Relaxed structures from a DFT study of a free-standing (11-20) film of 10 cation layers cut from wurtzite (P63mc) AlN; with 1 H2O taken up on each face per 27 Å² cell

They can include metastable forms, forms that only their symmetry keeps from distorting, and reference structures, such as a clean host or a free molecule. Many lattices were held, and may come from another functional. Learned potentials proposed many of the starting structures, and made any amorphous part.

A film (20 Al, 4 H, 20 N and 2 O atoms), relaxed in r2SCAN+rVV10:
46
Lattice="4.9695 0 0 0 5.3723 0 0 0 32.9" pbc="T T F"
H 4.545 1.162 7.005
N 4.507 0.809 7.95
H 4.53 5.17 7.946
Al 4.949 1.756 9.406
N 4.345 3.484 9.513
O 1.794 1.887 9.705
Al 2.589 3.45 9.685
Al 2.492 0.879 11.04
N 4.366 0.868 11.003
Al 4.937 4.448 10.964
N 1.869 4.493 11.008
Al 4.955 1.785 12.548
N 1.891 1.791 12.576
Al 2.479 3.582 12.594
N 4.373 3.582 12.574
Al 2.48 0.903 14.128
N 4.375 0.901 14.118
N 1.887 4.486 14.125
Al 4.958 4.482 14.118
N 1.89 1.8 15.675
Al 4.962 1.798 15.669
Al 2.479 3.589 15.676
N 4.375 3.59 15.676
Al 2.48 0.903 17.223
N 4.375 0.904 17.223
N 1.891 4.486 17.224
Al 4.963 4.484 17.229
N 1.889 1.8 18.774
Al 4.96 1.796 18.781
Al 2.482 3.59 18.77
N 4.377 3.588 18.781
Al 2.481 0.897 20.305
N 4.376 0.896 20.325
N 1.894 4.478 20.323
Al 4.958 4.471 20.351
N 1.872 1.808 21.891
Al 4.94 1.763 21.934
Al 2.496 3.566 21.859
N 4.37 3.554 21.896
Al 2.593 0.764 23.213
O 1.798 4.574 23.194
N 4.349 0.799 23.386
Al 4.953 4.443 23.494
H 4.535 2.484 24.955
N 4.515 3.495 24.95
H 4.549 3.849 25.895

A film (20 Al, 4 H, 20 N and 2 O atoms), relaxed in r2SCAN+rVV10:
46
Lattice="4.9695 0 0 0 5.3723 0 0 0 32.8" pbc="T T F"
H 4.886 0.81 6.993
H 3.356 1.039 7.586
N 4.336 0.971 7.823
Al 0.027 1.735 9.314
N 1.84 1.84 9.428
Al 2.574 3.419 9.606
O 4.323 3.457 9.606
Al 2.48 0.909 10.881
N 4.374 0.867 10.916
Al 0.005 4.481 10.947
N 1.891 4.49 10.919
Al 0.002 1.775 12.462
N 1.903 1.783 12.485
Al 2.487 3.571 12.508
N 4.385 3.576 12.491
Al 2.49 0.895 14.031
N 4.387 0.892 14.031
Al 0 4.474 14.042
N 1.897 4.476 14.038
Al 0.003 1.787 15.583
N 1.9 1.788 15.586
Al 2.488 3.577 15.589
N 4.384 3.578 15.591
Al 2.488 0.892 17.134
N 4.384 0.893 17.136
Al 0.001 4.474 17.144
N 1.898 4.475 17.136
N 1.896 1.789 18.686
Al 4.967 1.785 18.694
Al 2.488 3.579 18.683
N 4.383 3.577 18.694
Al 2.487 0.886 20.217
N 4.381 0.886 20.238
N 1.899 4.468 20.236
Al 4.964 4.461 20.264
N 1.877 1.798 21.803
Al 4.945 1.753 21.847
N 4.375 3.544 21.809
Al 2.501 3.556 21.772
Al 2.597 0.754 23.125
O 1.802 4.565 23.106
N 4.353 0.789 23.299
Al 4.957 4.434 23.406
H 4.536 2.477 24.869
N 4.518 3.488 24.863
H 4.545 3.844 25.807

A film (20 Al, 4 H, 20 N and 2 O atoms), relaxed in r2SCAN+rVV10:
46
Lattice="4.9695 0 0 0 5.3723 0 0 0 32.7" pbc="T T F"
H 4.886 0.807 6.982
H 3.355 1.036 7.573
N 4.334 0.968 7.811
Al 0.022 1.736 9.301
N 1.836 1.843 9.415
Al 2.569 3.422 9.591
O 4.318 3.459 9.592
Al 2.475 0.912 10.868
N 4.369 0.869 10.903
Al 0 4.483 10.933
N 1.886 4.492 10.905
Al 4.968 1.777 12.449
N 1.899 1.785 12.472
Al 2.482 3.573 12.495
N 4.381 3.578 12.476
Al 2.487 0.897 14.02
N 4.383 0.894 14.018
N 1.894 4.478 14.025
Al 4.966 4.476 14.026
Al 0.001 1.788 15.569
N 1.898 1.789 15.576
Al 2.484 3.579 15.577
N 4.38 3.58 15.575
Al 2.486 0.896 17.129
N 4.383 0.895 17.123
N 1.895 4.477 17.124
Al 4.968 4.478 17.123
Al 0.002 1.787 18.679
N 1.898 1.79 18.681
Al 2.481 3.58 18.673
N 4.378 3.579 18.674
N 4.383 0.899 20.226
N 1.895 4.479 20.223
Al 4.966 4.483 20.204
Al 2.482 0.907 20.25
N 1.883 1.814 21.796
Al 4.959 1.772 21.831
Al 2.484 3.572 21.766
N 4.37 3.564 21.793
Al 0.083 4.633 23.107
O 1.832 4.597 23.107
N 4.319 0.841 23.284
Al 2.506 0.947 23.398
N 1.849 1.714 24.889
H 0.871 1.646 25.128
H 2.402 1.874 25.718
